Relaxed structures from a DFT study of the (30-34)[1-210] symmetric tilt grain boundary in hcp Re

They can include metastable forms and reference structures, such as a clean host or a free molecule. Learned potentials proposed many of the starting structures, and made any amorphous part.

One form of the boundary (Re84), relaxed in r2SCAN:
84
Lattice="2.7583 0 0 0 16.4462 0 0 0 27.3525" pbc="T T T"
Re 2.069 14.542 0.088
Re 2.069 11.663 0.315
Re 0.69 6.864 1.147
Re 0.69 9.489 1.216
Re 2.069 1.773 1.482
Re 2.069 4.405 1.676
Re 0.69 15.869 2
Re 0.69 13.175 2.112
Re 2.069 10.946 3.055
Re 2.069 8.205 3.316
Re 0.69 5.84 3.495
Re 0.69 3.097 3.685
Re 2.069 0.782 3.893
Re 2.069 14.623 4.001
Re 0.69 12.456 4.833
Re 0.69 9.78 5.168
Re 2.069 4.79 5.482
Re 0.69 7.212 5.726
Re 2.069 2.215 6.014
Re 0.69 16.176 5.966
Re 2.069 14.037 6.584
Re 2.069 11.422 6.94
Re 2.069 8.762 7.51
Re 0.69 3.885 7.595
Re 2.069 6.167 7.948
Re 0.69 1.127 8.137
Re 0.69 13.251 8.723
Re 0.69 10.473 9.03
Re 2.069 15.539 9.14
Re 2.069 2.77 9.647
Re 0.69 7.695 9.832
Re 0.69 5.013 10.062
Re 2.069 12.234 10.809
Re 0.69 0.884 11.063
Re 2.069 9.647 11.112
Re 0.69 14.591 11.254
Re 2.069 6.172 12.023
Re 2.069 3.437 12.071
Re 0.69 8.257 12.927
Re 0.69 11.006 12.923
Re 2.069 16.06 13.118
Re 2.069 13.316 13.26
Re 0.69 1.904 13.764
Re 0.69 4.783 13.991
Re 2.069 9.582 14.824
Re 2.069 6.957 14.893
Re 0.69 14.673 15.158
Re 0.69 12.042 15.353
Re 2.069 0.577 15.677
Re 2.069 3.271 15.789
Re 0.69 5.501 16.731
Re 0.69 8.241 16.992
Re 2.069 10.606 17.171
Re 2.069 13.35 17.361
Re 0.69 15.664 17.569
Re 0.69 1.823 17.677
Re 2.069 3.99 18.509
Re 2.069 6.666 18.844
Re 0.69 11.657 19.158
Re 2.069 9.234 19.403
Re 2.069 0.27 19.643
Re 0.69 14.232 19.69
Re 0.69 2.409 20.261
Re 0.69 5.025 20.616
Re 0.69 7.684 21.186
Re 2.069 12.561 21.271
Re 0.69 10.28 21.625
Re 2.069 15.319 21.813
Re 2.069 3.196 22.399
Re 2.069 5.974 22.706
Re 0.69 0.907 22.816
Re 0.69 13.676 23.323
Re 2.069 8.751 23.508
Re 2.069 11.433 23.738
Re 0.69 4.213 24.485
Re 2.069 15.562 24.739
Re 0.69 6.799 24.788
Re 2.069 1.855 24.93
Re 0.69 10.274 25.699
Re 0.69 13.009 25.748
Re 2.069 5.44 26.599
Re 2.069 8.19 26.603
Re 0.69 0.386 26.795
Re 0.69 3.13 26.936

One form of the boundary (Re84), relaxed in r2SCAN:
84
Lattice="2.7583 0 0 0 16.4462 0 0 0 27.4594" pbc="T T T"
Re 0 13.007 0.057
Re 1.379 7.942 0.44
Re 1.379 5.252 0.513
Re 0 0.281 1.533
Re 0 2.971 1.459
Re 1.379 11.662 1.915
Re 1.379 14.404 2.065
Re 0 6.622 2.426
Re 0 9.313 2.404
Re 1.379 4.46 3.285
Re 1.379 1.64 3.453
Re 0 13.083 3.893
Re 0 15.766 4.156
Re 1.379 8.041 4.332
Re 1.379 10.633 4.379
Re 0 3.173 5.205
Re 0 5.894 5.198
Re 1.379 14.284 6.122
Re 1.379 0.606 6.2
Re 0 11.921 6.186
Re 0 9.139 6.34
Re 1.379 4.8 7.197
Re 0 2.443 7.623
Re 1.379 7.312 7.61
Re 1.379 10.666 8.079
Re 0 15.535 8.092
Re 0 13.023 8.505
Re 1.379 0.916 9.362
Re 1.379 3.698 9.516
Re 0 8.829 9.503
Re 0 6.061 9.581
Re 1.379 11.396 10.497
Re 1.379 14.117 10.504
Re 0 2.41 11.323
Re 0 16.264 11.37
Re 1.379 7.543 11.546
Re 1.379 4.859 11.81
Re 0 9.863 12.249
Re 0 12.683 12.417
Re 1.379 1.09 13.298
Re 1.379 14.845 13.276
Re 0 6.181 13.637
Re 0 3.439 13.787
Re 1.379 8.505 14.17
Re 1.379 11.194 14.243
Re 0 13.475 15.189
Re 0 16.165 15.262
Re 1.379 4.784 15.645
Re 1.379 2.043 15.795
Re 0 7.133 16.134
Re 0 9.825 16.156
Re 1.379 11.986 17.015
Re 1.379 14.806 17.183
Re 0 3.364 17.622
Re 0 0.68 17.886
Re 1.379 5.813 18.108
Re 1.379 8.405 18.061
Re 0 10.552 18.928
Re 0 13.274 18.935
Re 1.379 2.162 19.851
Re 0 4.526 19.916
Re 1.379 15.84 19.929
Re 0 7.307 20.07
Re 1.379 11.646 20.927
Re 1.379 9.134 21.34
Re 0 14.004 21.353
Re 0 0.911 21.822
Re 1.379 5.78 21.809
Re 0 3.423 22.235
Re 1.379 15.53 23.091
Re 0 7.617 23.232
Re 1.379 12.749 23.246
Re 0 10.385 23.31
Re 1.379 2.329 24.234
Re 1.379 5.05 24.227
Re 0 0.182 25.1
Re 0 14.037 25.053
Re 1.379 8.903 25.276
Re 1.379 11.587 25.539
Re 0 6.583 25.978
Re 0 3.763 26.147
Re 1.379 1.602 27.006
Re 1.379 15.356 27.028
Re 0 10.266 27.367

One form of the boundary (Re82), relaxed in r2SCAN:
82
Lattice="2.7583 0 0 0 16.4462 0 0 0 26.7739" pbc="T T T"
Re 0.69 14.591 0.224
Re 0.69 0.918 0.373
Re 2.069 12.338 0.645
Re 2.069 9.574 0.672
Re 0.69 4.724 1.46
Re 0.69 7.459 1.567
Re 2.069 15.856 2.179
Re 2.069 2.198 2.408
Re 0.69 10.995 2.472
Re 0.69 13.564 2.806
Re 2.069 6.28 3.523
Re 2.069 8.989 3.712
Re 0.69 4.034 3.855
Re 0.69 0.488 4.18
Re 2.069 11.765 4.55
Re 2.069 14.721 4.865
Re 2.069 2.371 5.393
Re 0.69 7.449 5.606
Re 2.069 5.022 5.952
Re 0.69 9.99 6.093
Re 0.69 12.741 6.586
Re 0.69 0.62 6.968
Re 2.069 14.781 7.467
Re 0.69 3.234 7.589
Re 0.69 6.056 7.884
Re 2.069 8.411 8.016
Re 2.069 11.093 8.3
Re 0.69 13.225 9.25
Re 0.69 15.969 9.377
Re 2.069 1.829 9.489
Re 2.069 4.552 9.607
Re 0.69 7.006 10.229
Re 0.69 9.623 10.168
Re 2.069 11.869 11.129
Re 2.069 14.563 11.195
Re 0.69 3.142 11.516
Re 0.69 0.495 11.746
Re 2.069 5.521 12.129
Re 2.069 8.246 12.18
Re 0.69 10.393 12.938
Re 0.69 13.24 13.113
Re 2.069 1.856 13.611
Re 2.069 15.528 13.76
Re 0.69 4.108 14.032
Re 0.69 6.872 14.059
Re 2.069 11.722 14.847
Re 2.069 8.987 14.954
Re 0.69 0.591 15.566
Re 0.69 14.248 15.795
Re 2.069 5.451 15.859
Re 2.069 2.882 16.193
Re 0.69 10.166 16.91
Re 0.69 7.457 17.098
Re 2.069 12.412 17.242
Re 2.069 15.958 17.567
Re 0.69 4.681 17.937
Re 0.69 1.726 18.252
Re 0.69 14.075 18.78
Re 2.069 8.997 18.993
Re 0.69 11.424 19.339
Re 2.069 6.456 19.48
Re 2.069 3.706 19.973
Re 2.069 15.826 20.355
Re 0.69 1.665 20.854
Re 2.069 13.213 20.976
Re 2.069 10.39 21.271
Re 0.69 8.035 21.403
Re 0.69 5.353 21.687
Re 2.069 3.221 22.637
Re 2.069 0.477 22.763
Re 0.69 14.617 22.876
Re 0.69 11.894 22.994
Re 2.069 6.823 23.555
Re 2.069 9.44 23.615
Re 0.69 4.577 24.516
Re 0.69 1.883 24.582
Re 2.069 13.304 24.903
Re 2.069 15.952 25.133
Re 0.69 10.925 25.516
Re 0.69 8.201 25.567
Re 2.069 6.054 26.325
Re 2.069 3.206 26.5

The cleaved cell (Re84), relaxed in r2SCAN:
84
Lattice="2.7583 0 0 0 16.4462 0 0 0 40.3525" pbc="T T F"
Re 0.658 0.498 6.982
Re 2.038 2.686 7.484
Re 2.038 5.315 7.514
Re 0.658 7.593 8.131
Re 0.658 10.272 8.14
Re 2.038 15.282 8.61
Re 2.038 12.539 8.748
Re 0.658 1.13 9.351
Re 0.658 3.905 9.433
Re 2.038 6.136 9.977
Re 2.038 8.865 10.054
Re 0.658 11.108 10.596
Re 0.658 13.862 10.593
Re 2.038 16.131 11.204
Re 2.038 2.506 11.324
Re 0.658 4.779 11.969
Re 0.658 7.51 12.005
Re 2.038 9.774 12.629
Re 2.038 12.497 12.591
Re 0.658 1.072 13.198
Re 0.658 14.779 13.188
Re 2.038 3.384 13.888
Re 2.038 6.128 13.966
Re 0.658 8.368 14.576
Re 0.658 11.109 14.591
Re 2.038 13.37 15.121
Re 2.038 16.106 15.124
Re 0.658 1.969 15.755
Re 0.658 4.736 15.856
Re 2.038 7.037 16.62
Re 2.038 9.683 16.554
Re 0.658 12.051 17.14
Re 0.658 14.689 17.096
Re 2.038 0.574 17.627
Re 2.038 3.308 17.722
Re 0.658 5.581 18.498
Re 0.658 8.321 18.733
Re 2.038 10.657 18.989
Re 2.038 13.357 19.237
Re 0.658 15.676 19.51
Re 0.658 1.841 19.593
Re 2.038 4.083 20.312
Re 2.038 6.739 20.586
Re 0.658 11.705 21.07
Re 2.038 9.299 21.184
Re 2.038 0.298 21.636
Re 0.658 14.24 21.592
Re 0.658 2.532 22.063
Re 0.658 5.127 22.416
Re 0.658 7.671 22.907
Re 2.038 12.577 23.347
Re 0.658 10.292 23.405
Re 2.038 15.137 23.747
Re 2.038 3.37 24.174
Re 0.658 0.976 24.253
Re 2.038 6.008 24.623
Re 2.038 8.642 25.121
Re 2.038 11.28 25.662
Re 0.658 13.644 25.655
Re 2.038 15.923 26.128
Re 0.658 4.344 26.333
Re 2.038 2.061 26.483
Re 0.658 6.994 26.8
Re 0.658 9.558 27.334
Re 0.658 12.137 27.864
Re 0.658 0.375 28.228
Re 2.038 14.305 28.326
Re 2.038 5.319 28.455
Re 0.658 2.966 28.718
Re 2.038 7.94 29.021
Re 2.038 10.604 29.541
Re 0.658 15.486 30.38
Re 2.038 1.334 30.483
Re 0.658 6.229 30.686
Re 0.658 12.82 30.675
Re 2.038 3.98 30.846
Re 0.658 8.834 31.232
Re 2.038 10.915 32.068
Re 2.038 14.547 32.444
Re 0.658 0.413 32.599
Re 2.038 7.191 32.777
Re 2.038 2.658 32.954
Re 0.658 4.969 33.004
Re 0.658 12.639 33.37

The cleaved cell (Re84), relaxed in r2SCAN:
84
Lattice="2.7583 0 0 0 16.4462 0 0 0 40.3525" pbc="T T F"
Re 0.615 1.395 6.953
Re 0.585 3.962 6.973
Re 1.936 6.234 7.559
Re 2.31 8.812 7.616
Re 0.737 11.117 8.213
Re 0.566 13.786 8.189
Re 2.035 16.128 8.626
Re 1.996 2.466 8.841
Re 0.63 4.754 9.43
Re 0.688 7.452 9.555
Re 2.087 9.69 10.111
Re 2.053 12.395 10.116
Re 0.646 0.973 10.641
Re 0.658 14.708 10.573
Re 2.035 3.353 11.391
Re 2.055 6.061 11.47
Re 0.679 8.318 12.124
Re 0.676 11.036 12.1
Re 2.045 13.338 12.615
Re 2.033 16.042 12.595
Re 0.66 1.919 13.236
Re 0.664 4.67 13.364
Re 2.049 6.955 14.145
Re 2.053 9.598 14.065
Re 0.673 11.982 14.613
Re 0.66 14.628 14.567
Re 2.039 0.519 15.096
Re 2.04 3.249 15.215
Re 0.666 5.505 16.044
Re 0.67 8.232 16.247
Re 2.048 10.571 16.464
Re 2.046 13.295 16.706
Re 0.663 15.622 16.976
Re 0.662 1.793 17.081
Re 2.044 3.997 17.851
Re 2.042 6.659 18.16
Re 0.666 11.606 18.485
Re 2.047 9.212 18.697
Re 2.042 0.257 19.051
Re 0.665 14.19 19.058
Re 0.663 2.416 19.618
Re 0.663 5.023 19.957
Re 0.667 7.669 20.519
Re 2.044 12.502 20.611
Re 0.667 10.233 20.959
Re 2.046 15.273 21.177
Re 2.042 3.174 21.758
Re 2.044 5.972 22.042
Re 0.663 0.885 22.146
Re 0.668 13.631 22.669
Re 2.046 8.733 22.903
Re 2.041 11.395 23.07
Re 0.664 4.174 23.826
Re 0.662 6.741 24.128
Re 2.036 15.54 24.078
Re 2.034 1.828 24.279
Re 0.667 10.22 25.039
Re 0.656 13 25.089
Re 2.046 5.401 25.942
Re 2.049 8.124 25.951
Re 0.653 0.357 26.155
Re 0.663 3.096 26.301
Re 2.033 14.54 26.783
Re 2.051 11.669 27.009
Re 0.671 9.515 27.783
Re 0.646 6.79 27.866
Re 2.021 1.742 28.165
Re 2.079 4.408 28.416
Re 0.642 15.836 28.726
Re 0.658 13.189 28.818
Re 2.042 10.868 29.707
Re 2.093 8.182 29.845
Re 0.627 3.041 30.329
Re 0.834 5.803 30.353
Re 2.004 0.77 30.605
Re 2.02 14.6 30.82
Re 0.64 12.385 31.48
Re 0.701 9.613 31.789
Re 2.018 7.308 32.223
Re 0.288 4.768 32.481
Re 1.955 2.316 32.582
Re 0.625 16.254 32.649
Re 2.033 13.955 33.288
Re 2.003 11.374 33.4

The cleaved cell (Re84), relaxed in r2SCAN under constraints:
84
Lattice="2.7583 0 0 0 16.4462 0 0 0 40.3525" pbc="T T F"
Re 0.615 1.429 6.93
Re 0.602 4.006 6.96
Re 1.927 6.281 7.554
Re 2.408 8.836 7.653
Re 0.778 11.131 8.243
Re 0.559 13.769 8.204
Re 2.055 16.134 8.585
Re 2.007 2.501 8.815
Re 0.647 4.801 9.415
Re 0.71 7.495 9.585
Re 2.121 9.726 10.179
Re 2.081 12.401 10.168
Re 0.667 0.996 10.593
Re 0.681 14.721 10.564
Re 2.057 3.41 11.369
Re 2.082 6.107 11.466
Re 0.701 8.337 12.205
Re 0.701 11.024 12.179
Re 2.068 13.33 12.629
Re 2.054 16.058 12.552
Re 0.69 1.904 13.122
Re 0.69 4.783 13.349
Re 2.069 9.582 14.182
Re 2.069 6.957 14.251
Re 0.69 14.673 14.516
Re 0.69 12.042 14.711
Re 2.069 0.577 15.035
Re 2.069 3.271 15.147
Re 0.69 5.501 16.089
Re 0.69 8.241 16.35
Re 2.069 10.606 16.529
Re 2.069 13.35 16.719
Re 0.69 15.664 16.927
Re 0.69 1.823 17.035
Re 2.069 3.99 17.867
Re 2.069 6.666 18.202
Re 0.69 11.657 18.516
Re 2.069 9.234 18.761
Re 2.069 0.27 19.001
Re 0.69 14.232 19.048
Re 0.69 2.409 19.619
Re 0.69 5.025 19.974
Re 0.69 7.684 20.544
Re 2.069 12.561 20.629
Re 0.69 10.28 20.983
Re 2.069 15.319 21.171
Re 2.069 3.196 21.757
Re 2.069 5.974 22.064
Re 0.69 0.907 22.174
Re 0.69 13.676 22.681
Re 2.069 8.751 22.866
Re 2.069 11.433 23.096
Re 0.69 4.213 23.843
Re 0.69 6.799 24.146
Re 2.069 15.562 24.097
Re 2.069 1.855 24.288
Re 0.69 10.274 25.057
Re 0.69 13.009 25.106
Re 2.069 5.44 25.957
Re 2.069 8.19 25.961
Re 0.69 0.386 26.153
Re 0.69 3.13 26.294
Re 2.066 14.566 26.799
Re 2.078 11.705 27.032
Re 0.698 9.548 27.815
Re 0.673 6.837 27.873
Re 2.053 1.779 28.165
Re 2.107 4.445 28.421
Re 0.675 15.874 28.732
Re 0.69 13.226 28.837
Re 2.073 10.909 29.731
Re 2.121 8.22 29.868
Re 0.661 3.082 30.336
Re 0.859 5.842 30.359
Re 2.038 0.812 30.606
Re 2.053 14.642 30.831
Re 0.673 12.426 31.502
Re 0.736 9.65 31.815
Re 2.062 7.339 32.241
Re 0.379 4.808 32.498
Re 2 2.361 32.585
Re 0.658 16.304 32.655
Re 2.065 14.002 33.3
Re 2.037 11.42 33.422

The cleaved cell (Re84), relaxed in r2SCAN under constraints:
84
Lattice="2.7583 0 0 0 16.4462 0 0 0 40.3525" pbc="T T F"
Re 0.689 0.456 6.661
Re 2.069 2.651 7.151
Re 2.069 5.281 7.219
Re 0.689 7.45 7.865
Re 2.069 15.238 8.296
Re 2.069 12.654 8.494
Re 0.689 1.104 9.024
Re 0.689 3.866 9.107
Re 2.069 6.096 9.675
Re 2.069 8.83 9.717
Re 0.689 11.056 10.237
Re 0.689 13.826 10.327
Re 2.069 16.105 10.882
Re 2.069 2.482 10.991
Re 0.689 4.758 11.663
Re 0.689 7.499 11.672
Re 2.069 9.75 12.324
Re 2.069 12.396 12.26
Re 0.689 1.023 12.818
Re 0.689 14.726 12.868
Re 2.069 3.396 13.554
Re 2.069 6.113 13.624
Re 0.689 8.325 14.326
Re 0.689 11.014 14.331
Re 2.069 16.054 14.745
Re 2.069 13.29 14.792
Re 0.689 1.904 15.298
Re 0.689 4.783 15.525
Re 2.069 6.957 16.427
Re 2.069 9.582 16.358
Re 0.689 14.673 16.693
Re 0.689 12.042 16.887
Re 2.069 0.577 17.211
Re 2.069 3.271 17.323
Re 0.689 5.501 18.266
Re 0.689 8.241 18.527
Re 2.069 10.606 18.705
Re 2.069 13.35 18.896
Re 0.689 15.664 19.104
Re 0.689 1.823 19.212
Re 2.069 3.99 20.044
Re 2.069 6.666 20.379
Re 0.689 11.657 20.693
Re 2.069 9.234 20.937
Re 2.069 0.27 21.177
Re 0.689 14.232 21.224
Re 0.689 2.409 21.795
Re 0.689 5.025 22.151
Re 0.689 7.684 22.72
Re 2.069 12.561 22.806
Re 0.689 10.28 23.159
Re 2.069 15.319 23.348
Re 2.069 3.196 23.933
Re 2.069 5.974 24.241
Re 0.689 0.907 24.35
Re 0.689 13.676 24.858
Re 2.069 8.751 25.042
Re 2.069 11.433 25.272
Re 0.689 4.213 26.02
Re 0.689 6.799 26.322
Re 2.069 15.562 26.274
Re 2.069 1.855 26.465
Re 0.689 10.274 27.233
Re 0.689 13.009 27.282
Re 2.069 5.44 28.133
Re 2.069 8.19 28.138
Re 0.689 0.386 28.329
Re 0.689 3.13 28.471
Re 2.069 14.559 28.978
Re 2.069 11.692 29.167
Re 0.689 9.467 30.038
Re 0.689 6.774 30.13
Re 2.069 1.711 30.407
Re 2.069 4.414 30.571
Re 0.689 15.908 30.912
Re 0.689 13.225 31.019
Re 2.069 10.993 31.798
Re 2.069 8.189 32.088
Re 0.689 3.068 32.349
Re 0.689 5.857 32.478
Re 2.069 0.848 32.88
Re 2.069 14.713 32.877
Re 0.689 12.523 33.57
Re 0.689 9.945 33.691
